Computed properties of MgRuGa2 (P21/c)

The starting structure is a guess, made by putting other elements into another crystal's structure, and relaxing or resizing it with learned potentials.

Method
VASP relaxed the cell in r2SCAN, with PBE PAW potentials (Mg, Ga_d, Ru_pv), a 450 eV cutoff, Gaussian smearing of 0.1 eV. A copy was also relaxed with PBEsol (Quantum ESPRESSO) and the machine-learned potential PET-OMat-S.

Computing times, on virtual CPUs of a shared Intel Xeon server
Method | k-points | One run
r2SCAN (VASP) | 8×5×5 | not given
r2SCAN (GPAW) | 8×5×5 | 9.4 min on 8 CPUs
PBEsol (Quantum ESPRESSO) | 8×5×5 | not given
PET-OMat-S | n/a | under 1 s on 1 CPU
PBEsol+DMFT (w2dynamics) | 6×6×6 | not given
One run is the wall time to compute the 16-atom cell from scratch, at fixed geometry with those k-points, plus any analysis of its bands, orbitals and charges, which differs between methods. DMFT's k-points and times are for primitive cells, which can have fewer atoms, and one run covers its bands and all the iterations of its loop.

The density of states is a broadened average over interpolated bands, and can be 20% or more from the value at the Fermi level itself.

Structure
The crystal is monoclinic (P21/c). Its primitive cell in POSCAR format:
MgRuGa2
1.0
5.2667 0 -0.0326
0 7.4137 0
-4.8337 0 6.7631
Mg Ga Ru
4 8 4
Direct
0.1866 0.0465 0.301
0.8134 0.9535 0.699
0.8134 0.5465 0.199
0.1866 0.4535 0.801
0.212 0.7208 0.0823
0.788 0.2792 0.9177
0.788 0.2208 0.4177
0.212 0.7792 0.5823
0.3872 0.1405 0.0269
0.6128 0.8595 0.9731
0.6128 0.6405 0.4731
0.3872 0.3595 0.5269
0.3009 0.1032 0.6946
0.6991 0.8968 0.3054
0.6991 0.6032 0.8054
0.3009 0.3968 0.1946

Properties
Method | Formation energy (eV/atom) | Volume per atom (Å³) | Bulk modulus (GPa) | Density of states within 0.4 eV of E_F (states/eV per atom)
r2SCAN | −0.378 | 16.43 | n/a | 0.38
PBEsol | −0.344 | 16.21 | n/a | 0.43
PET-OMat-S | −0.332 | 16.86 | 93 | n/a

It has no band gap in r2SCAN, and the states at the Fermi level are mainly Ru d. Dynamical mean-field theory (PBEsol+DMFT in w2dynamics; U = 4.7 eV and J = 0.62 eV on Ru d) describes the paramagnet at 600 K. Such results depend on U and J. The paramagnet is a Fermi liquid. It has a mass enhancement of 1.1 and no large unscreened d moment.

Stability
At 0 K, PET-OMat-S finds no imaginary vibration in a supercell of 32 atoms.